Relaxed structures from a DFT study of Zr substituting for Ni at the Σ9 (221)[1-10] symmetric tilt grain boundary in CsCl-type NiAl; one Zr atom per 0.25 nm² of boundary, pulled along its normal at 0 K with the lateral lattice held, 56-site bicrystal 4.0 Å across at its narrowest with boundaries 14 Å apart

They can include metastable forms, forms that only their symmetry keeps from distorting, and reference structures, such as a clean host or a free molecule. Many lattices were held, and may come from another functional. Learned potentials proposed many of the starting structures, and made any amorphous part.

A periodic cell (28 Al, 26 Ni and 2 Zr atoms), relaxed in PBEsol with the lattice held, which leaves a tensile stress of 18.3 GPa along z:
56
Lattice="4.0488 0 0 2.0244 6.0731 0 0 0 32.7103" pbc="T T T"
Ni 4.049 2.292 1.322
Al 2.022 3.9 1.932
Zr 2.019 0.418 1.985
Ni 4.042 3.701 3.65
Ni 4.042 0.97 3.828
Al 2.018 2.395 4.344
Al 4.043 5.827 5.086
Ni 2.019 4.452 5.757
Al 4.043 3.13 6.223
Ni 2.019 1.839 6.917
Al 4.044 0.463 7.244
Ni 4.044 5.226 7.633
Al 2.02 3.912 8.332
Ni 4.044 2.513 8.739
Al 2.02 1.156 9.367
Ni 2.02 5.897 9.97
Al 4.044 4.525 10.309
Ni 2.02 3.234 10.916
Al 4.045 1.857 11.4
Ni 2.021 0.408 11.819
Ni 4.044 3.954 12.822
Al 2.02 5.462 12.954
Al 2.02 2.484 13.305
Ni 4.044 1.689 14.399
Ni 4.043 6.04 14.512
Al 4.043 3.83 15.645
Al 2.019 5.856 16.038
Al 2.019 1.843 16.071
Ni 2.017 3.767 17.677
Al 4.042 2.159 18.287
Zr 4.043 5.64 18.34
Ni 2.02 2.359 20.004
Ni 2.021 5.089 20.184
Al 4.044 3.663 20.7
Al 2.019 0.231 21.441
Ni 4.043 1.605 22.111
Al 2.019 2.926 22.58
Ni 4.043 4.218 23.273
Al 2.018 5.594 23.597
Ni 2.018 0.83 23.989
Al 4.043 2.145 24.687
Ni 2.019 3.545 25.095
Al 4.044 4.901 25.722
Ni 4.044 0.16 26.324
Al 2.019 1.533 26.663
Ni 4.043 2.824 27.27
Al 2.019 4.201 27.755
Ni 4.042 5.65 28.173
Ni 2.019 2.104 29.177
Al 4.043 0.596 29.309
Al 4.044 3.574 29.659
Ni 2.02 4.369 30.753
Ni 2.02 0.019 30.867
Al 2.019 2.229 32
Al 4.044 0.202 32.393
Al 4.044 4.215 32.426

A periodic cell (28 Al, 26 Ni and 2 Zr atoms), relaxed in PBEsol with the lattice held, which leaves a tensile stress of 15.9 GPa along z:
56
Lattice="4.0488 0 0 2.0244 6.0731 0 0 0 33.5419" pbc="T T T"
Ni 4.042 2.526 1.025
Zr 2.016 0.686 2.04
Al 2.016 3.624 2.565
Ni 4.039 2.12 3.51
Ni 2.016 5.748 4.056
Al 4.04 4.452 4.404
Al 2.016 1.145 4.905
Ni 2.016 3.502 5.484
Al 4.04 2.729 6.698
Al 2.015 5.813 6.781
Ni 2.016 1.375 7.354
Ni 4.04 4.973 8.282
Al 2.016 3.566 8.639
Ni 4.04 2.204 9.181
Al 2.017 0.843 9.765
Ni 2.017 5.534 10.332
Al 4.042 4.177 10.693
Ni 2.018 2.888 11.268
Al 4.043 1.502 11.769
Ni 2.017 0.058 12.138
Ni 4.043 3.591 13.17
Al 2.018 5.085 13.22
Al 2.018 2.133 13.65
Ni 4.043 1.322 14.704
Ni 4.041 5.705 14.732
Al 4.042 3.471 15.988
Al 2.017 5.461 16.252
Al 2.017 1.481 16.404
Ni 2.016 3.529 17.798
Zr 4.042 5.367 18.809
Al 4.044 2.43 19.336
Ni 2.02 3.931 20.286
Ni 4.043 0.305 20.825
Al 2.019 1.6 21.173
Al 4.043 4.912 21.675
Ni 4.043 2.555 22.243
Al 4.044 0.245 23.549
Al 2.019 3.328 23.461
Ni 4.043 4.681 24.123
Ni 2.019 1.084 25.05
Al 4.043 2.491 25.408
Ni 2.019 3.853 25.946
Al 4.042 5.213 26.533
Ni 4.042 0.523 27.101
Al 2.017 1.88 27.461
Ni 4.041 3.168 28.038
Al 2.017 4.554 28.537
Ni 4.042 5.998 28.905
Ni 2.017 2.465 29.939
Al 4.041 0.97 29.988
Al 4.041 3.924 30.419
Ni 2.018 0.35 31.5
Ni 2.016 4.733 31.475
Al 2.017 2.584 32.758
Al 4.042 0.595 33.021
Al 4.042 4.574 33.173

A periodic cell (28 Al, 26 Ni and 2 Zr atoms), relaxed in PBEsol with the lattice held, which leaves a tensile stress of 17.3 GPa along z:
56
Lattice="4.0488 0 0 2.0244 6.0731 0 0 0 34.3735" pbc="T T T"
Ni 4.048 2.438 1
Zr 2.018 0.617 2.135
Al 2.007 3.548 2.679
Ni 4.031 2.016 3.497
Ni 2.008 5.683 4.172
Al 4.032 4.364 4.536
Al 2.009 1.117 5.037
Ni 2.009 3.476 5.673
Al 2.008 5.796 6.945
Al 4.033 2.774 6.951
Ni 2.009 1.377 7.538
Ni 4.034 4.997 8.532
Al 2.009 3.592 8.904
Ni 4.034 2.252 9.44
Al 2.01 0.885 10.006
Ni 2.011 5.578 10.604
Al 4.036 4.218 10.967
Ni 2.012 2.926 11.561
Al 4.037 1.55 12.04
Ni 2.012 0.107 12.409
Ni 4.036 3.643 13.468
Al 2.012 5.147 13.532
Al 2.012 2.165 13.953
Ni 4.036 5.772 15.041
Ni 4.037 1.395 15.075
Al 4.037 3.551 16.344
Al 2.012 5.525 16.611
Al 2.012 1.554 16.751
Ni 2.011 3.614 18.187
Zr 4.039 5.434 19.322
Al 4.052 2.503 19.865
Ni 2.027 4.036 20.684
Ni 4.052 0.369 21.36
Al 2.027 1.688 21.725
Al 4.051 4.934 22.224
Ni 4.05 2.575 22.862
Al 4.05 0.256 24.132
Al 2.025 3.277 24.14
Ni 4.05 4.674 24.726
Ni 2.024 1.055 25.719
Al 4.049 2.459 26.091
Ni 2.025 3.8 26.627
Al 4.048 5.167 27.193
Ni 4.046 0.474 27.791
Al 2.021 1.834 28.155
Ni 4.045 3.126 28.75
Al 2.021 4.501 29.228
Ni 4.046 5.944 29.595
Al 4.046 0.904 30.72
Ni 2.021 2.408 30.656
Al 4.045 3.886 31.141
Ni 2.022 0.28 32.23
Ni 2.02 4.656 32.263
Al 2.021 2.501 33.534
Al 4.045 0.527 33.799
Al 4.046 4.498 33.938

A periodic cell (28 Al, 26 Ni and 2 Zr atoms), relaxed in PBEsol with the lattice held, which leaves a tensile stress of 18.0 GPa along z:
56
Lattice="4.0488 0 0 2.0244 6.0731 0 0 0 35.2052" pbc="T T T"
Ni 4.043 2.316 0.937
Zr 2.012 0.608 2.261
Al 2.011 3.517 2.898
Ni 4.035 1.968 3.497
Ni 2.011 5.69 4.311
Al 4.035 4.363 4.734
Al 2.012 1.196 5.172
Ni 2.01 3.554 5.935
Al 4.035 2.859 7.206
Al 2.01 5.876 7.163
Ni 2.011 1.442 7.728
Ni 4.035 5.072 8.768
Al 2.01 3.672 9.152
Ni 4.035 2.342 9.689
Al 2.011 0.967 10.236
Ni 2.011 5.663 10.859
Al 4.036 4.302 11.221
Ni 2.012 3.005 11.826
Al 4.037 1.638 12.287
Ni 2.011 0.194 12.665
Ni 4.036 3.735 13.735
Al 2.012 5.251 13.819
Al 2.012 2.239 14.221
Ni 4.036 5.875 15.33
Ni 4.037 1.511 15.421
Al 4.037 3.676 16.669
Al 2.012 5.623 16.934
Al 2.013 1.686 17.034
Ni 2.012 3.742 18.538
Zr 4.045 5.444 19.868
Al 4.044 2.536 20.509
Ni 2.019 4.086 21.1
Ni 4.043 0.363 21.917
Al 2.019 1.688 22.344
Al 4.043 4.854 22.778
Ni 4.044 2.496 23.548
Al 4.046 0.175 24.773
Al 2.02 3.196 24.813
Ni 4.044 4.61 25.334
Ni 2.021 0.982 26.374
Al 4.045 2.383 26.757
Ni 2.02 3.714 27.295
Al 4.044 5.088 27.842
Ni 4.044 0.392 28.463
Al 2.019 1.754 28.827
Ni 4.043 3.049 29.432
Al 2.018 4.418 29.893
Ni 4.043 5.862 30.27
Ni 2.019 2.321 31.339
Al 4.043 0.806 31.424
Al 4.043 3.817 31.827
Ni 2.019 0.182 32.935
Ni 2.018 4.546 33.025
Al 2.018 2.382 34.274
Al 4.043 0.434 34.539
Al 4.042 4.373 34.641

A periodic cell (28 Al, 26 Ni and 2 Zr atoms), relaxed in PBEsol with the lattice held, which leaves a tensile stress of 18.9 GPa along z:
56
Lattice="4.0488 0 0 2.0244 6.0731 0 0 0 33.1261" pbc="T T T"
Ni 4.051 2.364 1.281
Zr 2.024 0.483 1.961
Al 2.024 3.937 2.007
Ni 4.043 3.618 3.734
Ni 4.041 0.934 3.754
Al 2.018 2.323 4.429
Al 4.043 5.74 5.133
Ni 2.018 4.335 5.912
Al 4.042 3.011 6.312
Ni 2.018 1.734 7.041
Al 4.042 0.361 7.379
Ni 4.042 5.112 7.669
Al 2.017 3.825 8.469
Ni 4.042 2.419 8.844
Al 2.016 1.05 9.494
Ni 2.016 5.799 10.184
Al 4.04 4.43 10.438
Ni 2.016 3.149 11.061
Al 4.04 1.78 11.545
Ni 2.016 0.328 11.959
Ni 4.04 3.874 12.966
Al 2.016 5.385 13.098
Al 2.015 2.4 13.459
Ni 4.039 1.615 14.568
Ni 4.039 5.963 14.659
Al 4.039 3.751 15.82
Al 2.016 1.763 16.248
Al 2.015 5.774 16.195
Ni 2.014 3.696 17.84
Zr 4.041 5.577 18.523
Al 4.041 2.125 18.572
Ni 2.021 2.449 20.299
Ni 2.023 5.13 20.313
Al 4.046 3.742 20.995
Al 2.023 0.326 21.695
Ni 4.048 1.729 22.478
Al 2.023 3.053 22.877
Ni 4.047 4.33 23.606
Al 2.023 5.703 23.946
Ni 2.024 0.952 24.23
Al 4.048 2.238 25.035
Ni 2.023 3.644 25.41
Al 4.048 5.015 26.06
Ni 4.048 0.265 26.754
Al 2.024 1.633 27.003
Ni 4.048 2.915 27.625
Al 2.024 4.282 28.111
Ni 4.048 5.734 28.524
Ni 2.025 2.188 29.533
Al 4.049 0.676 29.664
Al 4.049 3.662 30.024
Ni 2.025 4.447 31.133
Ni 2.025 0.097 31.225
Al 2.025 2.309 32.383
Al 4.049 0.286 32.761
Al 4.049 4.297 32.813

A periodic cell (28 Al, 26 Ni and 2 Zr atoms), relaxed in PBEsol with the lattice held, which leaves a tensile stress of 15.5 GPa along z:
56
Lattice="4.0488 0 0 2.0244 6.0731 0 0 0 33.334" pbc="T T T"
Ni 4.044 2.556 1.026
Zr 2.02 0.717 2.011
Al 2.023 3.657 2.537
Ni 4.048 2.162 3.514
Ni 2.023 5.78 4.022
Al 4.047 4.492 4.369
Al 2.025 1.17 4.865
Ni 2.023 3.526 5.43
Al 4.047 2.731 6.626
Al 2.022 5.832 6.734
Ni 2.023 1.389 7.301
Ni 4.047 4.98 8.209
Al 2.023 3.574 8.566
Ni 4.047 2.206 9.108
Al 2.024 0.847 9.698
Ni 2.024 5.539 10.256
Al 4.049 4.181 10.615
Ni 2.025 2.896 11.192
Al 4.05 1.504 11.693
Ni 2.025 0.059 12.064
Ni 4.05 3.59 13.088
Al 2.025 5.082 13.134
Al 2.025 2.138 13.568
Ni 4.05 1.316 14.605
Ni 4.049 5.701 14.648
Al 4.05 3.464 15.89
Al 2.025 5.456 16.154
Al 2.025 1.477 16.309
Ni 2.026 3.522 17.693
Zr 4.05 5.361 18.679
Al 4.047 2.421 19.203
Ni 2.022 3.915 20.181
Ni 4.047 0.297 20.688
Al 2.023 1.585 21.036
Al 4.046 4.908 21.532
Ni 4.047 2.552 22.095
Al 2.023 3.346 23.292
Al 4.047 0.246 23.4
Ni 4.047 4.689 23.968
Ni 2.022 1.097 24.876
Al 4.047 2.503 25.233
Ni 2.023 3.872 25.775
Al 4.046 5.231 26.365
Ni 4.046 0.539 26.923
Al 2.021 1.896 27.282
Ni 4.044 3.182 27.858
Al 2.02 4.574 28.36
Ni 4.045 6.018 28.731
Al 4.045 0.995 29.8
Ni 2.02 2.487 29.754
Al 4.045 3.939 30.235
Ni 2.021 0.377 31.315
Ni 2.02 4.761 31.271
Al 2.02 2.614 32.557
Al 4.045 0.622 32.821
Al 4.044 4.601 32.976

A periodic cell (28 Al, 26 Ni and 2 Zr atoms), relaxed in RPBE with the lattice held, which leaves a compressive stress of 7.6 GPa along z:
56
Lattice="4.1241 0 0 2.062 6.1861 0 0 0 28.2364" pbc="T T T"
Al 4.122 4.461 0.193
Ni 4.122 2.334 1.251
Zr 2.06 0.722 1.572
Al 2.06 5.262 2.268
Ni 4.122 4.198 2.825
Al 2.06 2.819 3.312
Ni 4.123 1.392 3.665
Al 2.061 0.015 4.29
Ni 2.06 4.838 4.701
Al 4.122 3.443 5.185
Ni 2.06 2.056 5.664
Al 4.122 0.702 6.127
Ni 4.122 5.502 6.617
Al 2.06 4.131 7.072
Ni 4.122 2.759 7.55
Al 2.06 1.38 8.039
Ni 2.059 6.17 8.534
Al 4.121 4.805 8.956
Ni 2.06 3.473 9.454
Al 4.121 2.004 9.913
Ni 2.059 0.616 10.356
Al 2.059 5.52 11.065
Ni 4.121 4.029 11.23
Al 2.058 2.685 11.755
Ni 4.12 1.569 12.388
Ni 4.12 6.095 12.726
Al 4.12 3.653 13.628
Al 2.058 5.777 13.822
Al 2.06 1.715 14.311
Ni 2.058 3.842 15.368
Zr 4.12 5.454 15.689
Al 4.12 0.914 16.386
Ni 2.058 1.978 16.942
Al 4.12 3.357 17.43
Ni 2.058 4.784 17.782
Al 4.12 6.162 18.408
Ni 4.119 1.339 18.818
Al 2.058 2.734 19.302
Ni 4.121 4.121 19.781
Al 2.059 5.475 20.244
Ni 2.059 0.674 20.734
Al 4.121 2.046 21.19
Ni 2.059 3.418 21.668
Al 4.121 4.797 22.157
Ni 4.121 0.007 22.652
Al 2.059 1.371 23.074
Ni 4.121 2.703 23.572
Al 2.059 4.172 24.031
Ni 4.121 5.56 24.474
Al 4.121 0.657 25.183
Ni 2.059 2.147 25.348
Al 4.122 3.491 25.874
Ni 2.06 4.608 26.506
Ni 2.061 0.082 26.844
Al 2.061 2.523 27.747
Al 4.123 0.399 27.941

A periodic cell (28 Al, 26 Ni and 2 Zr atoms), relaxed in RPBE with the lattice held, which leaves a compressive stress of 0.5 GPa along z:
56
Lattice="4.1241 0 0 2.062 6.1861 0 0 0 29.0834" pbc="T T T"
Al 4.119 4.424 0.176
Ni 4.119 2.311 1.283
Zr 2.057 0.706 1.625
Al 2.059 5.214 2.375
Ni 4.122 4.134 2.94
Al 2.061 2.767 3.482
Ni 4.124 1.354 3.773
Al 4.123 6.17 4.417
Ni 2.06 4.807 4.862
Al 4.123 3.414 5.361
Ni 2.061 2.026 5.868
Al 4.122 0.677 6.316
Ni 4.122 5.488 6.81
Al 2.06 4.116 7.292
Ni 4.122 2.742 7.777
Al 2.061 1.365 8.286
Ni 2.061 6.165 8.789
Al 4.122 4.793 9.205
Ni 2.06 3.468 9.73
Al 4.122 2.007 10.201
Ni 2.06 0.596 10.647
Al 2.06 5.539 11.419
Ni 4.122 4.055 11.537
Al 2.059 2.68 12.064
Ni 4.12 1.613 12.758
Ni 4.12 6.135 13.094
Al 4.12 3.722 13.986
Al 2.058 5.847 14.255
Al 2.059 1.755 14.719
Ni 2.06 3.869 15.824
Zr 4.121 5.472 16.167
Al 4.12 0.96 16.922
Ni 2.056 2.044 17.48
Al 4.117 3.41 18.023
Ni 2.054 4.821 18.316
Al 2.054 0.009 18.958
Ni 4.117 1.373 19.408
Al 2.055 2.765 19.902
Ni 4.116 4.154 20.409
Al 2.054 5.502 20.858
Ni 2.054 0.689 21.351
Al 4.117 2.064 21.834
Ni 2.055 3.438 22.318
Al 4.117 4.814 22.827
Ni 4.117 0.015 23.33
Al 2.055 1.387 23.747
Ni 4.118 2.711 24.272
Al 2.056 4.172 24.743
Ni 4.118 5.584 25.188
Al 4.118 0.64 25.961
Ni 2.056 2.124 26.079
Al 4.119 3.5 26.605
Ni 2.057 4.565 27.301
Ni 2.058 0.043 27.634
Al 2.058 2.457 28.528
Al 4.12 0.333 28.796

A periodic cell (28 Al, 26 Ni and 2 Zr atoms), relaxed in RPBE with the lattice held, which leaves a tensile stress of 5.1 GPa along z:
56
Lattice="4.1241 0 0 2.062 6.1861 0 0 0 29.9305" pbc="T T T"
Al 4.123 4.399 0.125
Ni 4.123 2.309 1.306
Zr 2.062 0.691 1.678
Al 2.062 5.16 2.478
Ni 4.125 4.065 3.07
Al 2.063 2.712 3.65
Ni 4.126 1.305 3.863
Al 4.125 6.133 4.543
Ni 2.062 4.767 5.028
Al 4.125 3.374 5.536
Ni 2.064 1.989 6.072
Al 4.126 0.641 6.503
Ni 4.126 5.462 7
Al 2.064 4.089 7.51
Ni 4.125 2.711 7.999
Al 2.063 1.334 8.526
Ni 2.064 6.143 9.038
Al 4.125 4.762 9.453
Ni 2.063 3.439 9.999
Al 4.125 1.989 10.484
Ni 2.063 0.558 10.925
Ni 4.126 4.058 11.839
Al 2.063 5.544 11.773
Al 2.063 2.656 12.363
Ni 4.125 1.642 13.139
Ni 4.123 6.151 13.446
Al 4.123 3.767 14.35
Al 2.061 5.884 14.677
Al 2.061 1.778 15.092
Ni 2.061 3.87 16.272
Zr 4.123 5.486 16.642
Al 4.122 1.012 17.448
Ni 2.06 2.11 18.032
Al 4.121 3.464 18.612
Ni 2.059 4.87 18.832
Al 2.06 0.045 19.508
Ni 4.123 1.411 19.995
Al 2.06 2.804 20.501
Ni 4.121 4.189 21.033
Al 2.06 5.537 21.468
Ni 2.061 0.716 21.966
Al 4.123 2.09 22.475
Ni 2.061 3.468 22.963
Al 4.123 4.843 23.49
Ni 4.123 0.035 24.002
Al 2.061 1.416 24.418
Ni 4.123 2.738 24.965
Al 2.061 4.189 25.448
Ni 4.123 5.619 25.889
Al 4.122 0.634 26.738
Ni 2.06 2.121 26.804
Al 4.123 3.522 27.327
Ni 2.062 4.536 28.104
Ni 2.062 0.028 28.41
Al 2.063 2.41 29.315
Al 4.124 0.295 29.642

A periodic cell (28 Al, 26 Ni and 2 Zr atoms), relaxed in RPBE with the lattice held, which leaves a tensile stress of 9.1 GPa along z:
56
Lattice="4.1241 0 0 2.062 6.1861 0 0 0 30.7776" pbc="T T T"
Al 4.123 4.388 0.018
Ni 4.123 2.347 1.343
Zr 2.061 0.662 1.738
Al 2.061 5.053 2.553
Ni 4.124 3.986 3.262
Al 2.063 2.63 3.833
Ni 4.125 1.221 3.909
Al 4.126 6.086 4.689
Ni 2.064 4.709 5.187
Al 4.126 3.314 5.73
Ni 2.065 1.943 6.305
Al 4.126 0.585 6.696
Ni 4.126 5.421 7.201
Al 2.063 4.05 7.735
Ni 4.126 2.664 8.223
Al 2.062 1.284 8.773
Ni 2.062 6.099 9.296
Al 4.124 4.711 9.707
Ni 2.062 3.385 10.267
Al 4.124 1.951 10.766
Ni 2.062 0.505 11.199
Ni 4.123 4.037 12.141
Al 2.061 5.534 12.131
Al 2.061 2.613 12.655
Ni 4.123 1.654 13.532
Ni 4.122 6.135 13.788
Al 4.122 3.792 14.731
Al 2.06 5.89 15.095
Al 2.061 1.794 15.407
Ni 2.06 3.836 16.73
Zr 4.123 5.519 17.127
Al 4.123 1.128 17.942
Ni 2.06 2.196 18.65
Al 4.121 3.552 19.223
Ni 2.058 4.961 19.296
Al 2.059 0.095 20.078
Ni 4.121 1.473 20.576
Al 2.059 2.866 21.119
Ni 4.12 4.237 21.696
Al 2.058 5.596 22.084
Ni 2.058 0.758 22.59
Al 4.121 2.13 23.123
Ni 2.059 3.517 23.613
Al 4.122 4.897 24.164
Ni 4.121 0.081 24.684
Al 2.059 1.47 25.095
Ni 4.122 2.796 25.655
Al 2.06 4.231 26.156
Ni 4.124 5.678 26.589
Al 4.123 0.648 27.521
Ni 2.061 2.145 27.53
Al 4.123 3.568 28.043
Ni 2.061 4.527 28.919
Ni 2.062 0.047 29.178
Al 2.062 2.39 30.12
Al 4.123 0.291 30.484

A periodic cell (28 Al, 26 Ni and 2 Zr atoms), relaxed in RPBE with the lattice held, which leaves a tensile stress of 11.5 GPa along z:
56
Lattice="4.1241 0 0 2.062 6.1861 0 0 0 31.6247" pbc="T T T"
Ni 4.11 2.313 1.387
Al 2.056 4.107 1.808
Zr 2.052 0.377 1.948
Ni 4.123 3.975 3.42
Al 2.064 2.57 4.043
Ni 4.126 1.189 4.147
Al 4.126 6.069 4.939
Ni 2.064 4.7 5.366
Al 4.126 3.334 5.939
Ni 2.065 1.995 6.55
Al 4.127 0.599 6.91
Ni 4.127 5.455 7.461
Al 2.064 4.087 7.977
Ni 4.127 2.686 8.46
Al 2.064 1.313 9.032
Ni 2.063 6.127 9.56
Al 4.126 4.732 9.981
Ni 2.063 3.41 10.547
Al 4.126 1.985 11.053
Ni 2.063 0.528 11.478
Ni 4.125 4.097 12.458
Al 2.063 5.611 12.516
Al 2.063 2.656 12.928
Ni 4.125 1.753 13.92
Ni 4.124 6.179 14.134
Al 4.124 3.929 15.197
Al 2.063 1.916 15.611
Al 2.063 5.989 15.564
Ni 2.067 3.872 17.198
Al 4.121 2.083 17.619
Zr 4.125 5.81 17.762
Ni 2.055 2.212 19.234
Al 4.114 3.617 19.858
Ni 2.052 4.999 19.956
Al 2.052 0.116 20.753
Ni 4.114 1.486 21.181
Al 2.052 2.852 21.753
Ni 4.112 4.19 22.366
Al 2.051 5.586 22.725
Ni 2.051 0.73 23.275
Al 4.114 2.098 23.791
Ni 2.052 3.5 24.274
Al 4.114 4.872 24.847
Ni 4.115 0.058 25.374
Al 2.052 1.454 25.795
Ni 4.114 2.776 26.361
Al 2.052 4.201 26.867
Ni 4.114 5.658 27.292
Al 4.114 0.574 28.33
Ni 2.052 2.089 28.271
Al 4.114 3.529 28.742
Ni 2.053 4.433 29.734
Ni 2.053 0.008 29.948
Al 2.054 2.258 31.011
Al 4.115 0.198 31.376
Al 4.115 4.27 31.425

A periodic cell (28 Al, 26 Ni and 2 Zr atoms), relaxed in RPBE with the lattice held, which leaves a tensile stress of 14.0 GPa along z:
56
Lattice="4.1241 0 0 2.062 6.1861 0 0 0 32.4718" pbc="T T T"
Ni 4.115 2.291 1.37
Al 2.058 3.994 1.87
Zr 2.056 0.353 2.008
Ni 4.124 3.881 3.569
Ni 4.125 1.046 3.995
Al 2.063 2.506 4.238
Al 4.125 6.029 5.081
Ni 2.064 4.642 5.587
Al 4.126 3.298 6.146
Ni 2.065 1.973 6.807
Al 4.126 0.569 7.124
Ni 4.126 5.437 7.647
Al 2.064 4.071 8.229
Ni 4.126 2.655 8.684
Al 2.063 1.284 9.295
Ni 2.063 6.103 9.826
Al 4.125 4.705 10.241
Ni 2.062 3.378 10.83
Al 4.124 1.968 11.339
Ni 2.063 0.503 11.764
Ni 4.124 4.102 12.766
Al 2.062 5.629 12.884
Al 2.062 2.631 13.242
Ni 4.123 1.786 14.307
Ni 2.06 0.015 14.486
Al 4.122 3.958 15.594
Al 2.061 1.944 15.992
Al 2.06 6.026 15.975
Ni 2.063 3.89 17.602
Al 4.12 2.189 18.108
Zr 4.122 5.827 18.241
Ni 2.056 2.306 19.808
Ni 2.055 5.146 20.212
Al 4.117 3.68 20.477
Al 2.056 0.153 21.318
Ni 4.117 1.542 21.817
Al 2.055 2.881 22.387
Ni 4.116 4.208 23.047
Al 2.054 5.613 23.361
Ni 2.054 0.742 23.887
Al 4.116 2.11 24.467
Ni 2.053 3.526 24.92
Al 4.116 4.897 25.534
Ni 4.117 0.079 26.064
Al 2.055 1.477 26.479
Ni 4.118 2.805 27.068
Al 2.055 4.214 27.578
Ni 4.117 5.68 28.003
Ni 2.054 2.079 29.004
Al 4.117 0.552 29.124
Al 4.118 3.551 29.48
Ni 2.056 4.395 30.547
Ni 4.118 6.167 30.725
Al 2.057 2.223 31.833
Al 4.118 0.154 32.214
Al 4.118 4.236 32.23

A periodic cell (28 Al, 26 Ni and 2 Zr atoms), relaxed in RPBE with the lattice held, which leaves a tensile stress of 15.9 GPa along z:
56
Lattice="4.1241 0 0 2.062 6.1861 0 0 0 33.3189" pbc="T T T"
Ni 4.129 2.3 1.336
Al 2.067 3.934 1.932
Zr 2.065 0.371 2.047
Ni 4.126 3.81 3.712
Ni 4.125 0.988 3.961
Al 2.064 2.461 4.412
Al 4.127 5.97 5.21
Ni 2.065 4.568 5.847
Al 4.127 3.225 6.34
Ni 2.066 1.906 7.026
Al 4.129 0.505 7.369
Ni 4.129 5.363 7.808
Al 2.066 4.01 8.475
Ni 4.128 2.593 8.907
Al 2.066 1.213 9.538
Ni 2.066 6.042 10.097
Al 4.128 4.641 10.5
Ni 2.067 3.3 11.097
Al 4.129 1.916 11.617
Ni 2.068 0.448 12.041
Ni 4.13 4.074 13.063
Al 2.067 5.616 13.247
Al 2.068 2.575 13.549
Ni 4.129 1.788 14.694
Ni 2.066 0.005 14.83
Al 4.128 3.956 15.99
Al 2.067 1.941 16.369
Al 2.067 6.027 16.373
Ni 2.066 3.889 17.996
Al 4.127 2.254 18.592
Zr 4.129 5.818 18.707
Ni 2.067 2.379 20.369
Ni 2.067 5.201 20.622
Al 4.129 3.728 21.069
Al 2.066 0.218 21.869
Ni 4.128 1.62 22.502
Al 2.066 2.963 22.997
Ni 4.127 4.282 23.684
Al 2.065 5.683 24.025
Ni 2.065 0.824 24.468
Al 4.127 2.178 25.132
Ni 2.065 3.596 25.564
Al 4.127 4.974 26.196
Ni 4.128 0.147 26.748
Al 2.065 1.547 27.157
Ni 4.127 2.888 27.754
Al 2.065 4.273 28.273
Ni 4.127 5.74 28.698
Ni 2.066 2.115 29.721
Al 4.127 0.572 29.904
Al 4.127 3.613 30.206
Ni 2.065 4.4 31.351
Ni 4.128 6.184 31.489
Al 2.065 2.233 32.649
Al 4.127 0.161 33.031
Al 4.127 4.247 33.026

A periodic cell (28 Al, 26 Ni and 2 Zr atoms), relaxed in RPBE with the lattice held, which leaves a tensile stress of 11.3 GPa along z:
56
Lattice="4.1241 0 0 2.062 6.1861 0 0 0 34.166" pbc="T T T"
Ni 4.143 3.427 0.775
Zr 2.079 1.887 1.533
Ni 4.112 2.403 3.51
Al 2.05 3.976 3.702
Al 2.05 1.283 4.654
Ni 2.049 6.051 5.24
Al 4.111 4.723 5.663
Ni 2.048 3.428 6.279
Al 4.111 2.026 6.649
Ni 2.049 0.665 7.139
Al 2.048 5.491 7.76
Ni 4.11 4.092 8.235
Al 2.048 2.71 8.755
Ni 4.11 1.355 9.273
Al 4.111 6.175 9.76
Ni 2.049 4.795 10.289
Al 4.111 3.401 10.758
Ni 2.049 2.078 11.334
Al 4.112 0.651 11.828
Ni 4.112 5.393 12.202
Ni 4.112 2.762 13.221
Al 2.05 4.27 13.249
Al 2.049 1.31 13.734
Ni 4.111 0.432 14.716
Ni 4.109 4.89 14.808
Al 4.11 2.603 15.965
Al 2.048 4.655 16.26
Al 2.049 0.573 16.488
Ni 2.048 2.766 17.851
Zr 4.111 4.302 18.615
Ni 2.077 3.791 20.59
Al 4.139 2.219 20.792
Al 4.139 4.911 21.74
Ni 4.14 0.141 22.328
Al 2.078 1.469 22.752
Ni 4.141 2.765 23.367
Al 2.078 4.167 23.737
Ni 4.14 5.527 24.226
Al 4.141 0.7 24.849
Ni 2.079 2.101 25.323
Al 4.141 3.482 25.843
Ni 2.079 4.837 26.361
Al 2.079 0.017 26.848
Ni 4.14 1.397 27.376
Al 2.079 2.791 27.846
Ni 4.141 4.114 28.422
Al 2.078 5.541 28.916
Ni 2.078 0.799 29.291
Al 4.14 1.922 30.337
Ni 2.078 3.43 30.308
Al 4.141 4.882 30.822
Ni 2.079 5.761 31.803
Ni 2.081 1.304 31.896
Al 2.08 3.59 33.052
Al 4.142 1.538 33.347
Al 4.142 5.62 33.576

A periodic cell (28 Al, 26 Ni and 2 Zr atoms), relaxed in RPBE with the lattice held, which leaves a tensile stress of 16.5 GPa along z:
56
Lattice="4.1241 0 0 2.062 6.1861 0 0 0 33.7425" pbc="T T T"
Ni 4.136 2.32 1.31
Al 2.073 3.922 1.975
Zr 2.071 0.396 2.057
Ni 4.128 3.761 3.787
Ni 4.128 0.969 3.935
Al 2.067 2.424 4.502
Al 4.13 5.92 5.271
Ni 2.068 4.502 5.998
Al 4.13 3.154 6.433
Ni 2.068 1.847 7.146
Al 4.13 0.448 7.507
Ni 4.129 5.294 7.864
Al 2.068 3.962 8.611
Ni 4.13 2.539 9.022
Al 2.069 1.15 9.663
Ni 2.069 5.987 10.277
Al 4.13 4.586 10.633
Ni 2.068 3.246 11.233
Al 4.13 1.874 11.763
Ni 2.068 0.404 12.18
Ni 4.131 4.036 13.214
Al 2.068 5.586 13.41
Al 2.069 2.529 13.705
Ni 4.13 1.763 14.88
Ni 4.13 6.161 14.994
Al 4.13 3.928 16.187
Al 2.069 1.912 16.554
Al 2.069 5.999 16.558
Ni 2.068 3.865 18.179
Al 4.13 2.265 18.845
Zr 4.131 5.789 18.927
Ni 2.075 2.425 20.656
Ni 2.078 5.214 20.804
Al 4.136 3.761 21.372
Al 2.071 0.266 22.14
Ni 4.132 1.683 22.869
Al 2.071 3.031 23.303
Ni 4.133 4.339 24.016
Al 2.071 5.737 24.377
Ni 2.072 0.892 24.729
Al 4.133 2.223 25.481
Ni 2.071 3.646 25.891
Al 4.132 5.036 26.534
Ni 4.132 0.199 27.154
Al 2.07 1.599 27.504
Ni 4.133 2.939 28.104
Al 2.071 4.31 28.635
Ni 4.131 5.78 29.052
Ni 2.07 2.148 30.086
Al 4.132 0.597 30.282
Al 4.133 3.654 30.576
Ni 2.072 4.423 31.75
Ni 2.072 0.025 31.867
Al 2.073 2.258 33.059
Al 4.134 0.187 33.431
Al 4.134 4.274 33.426
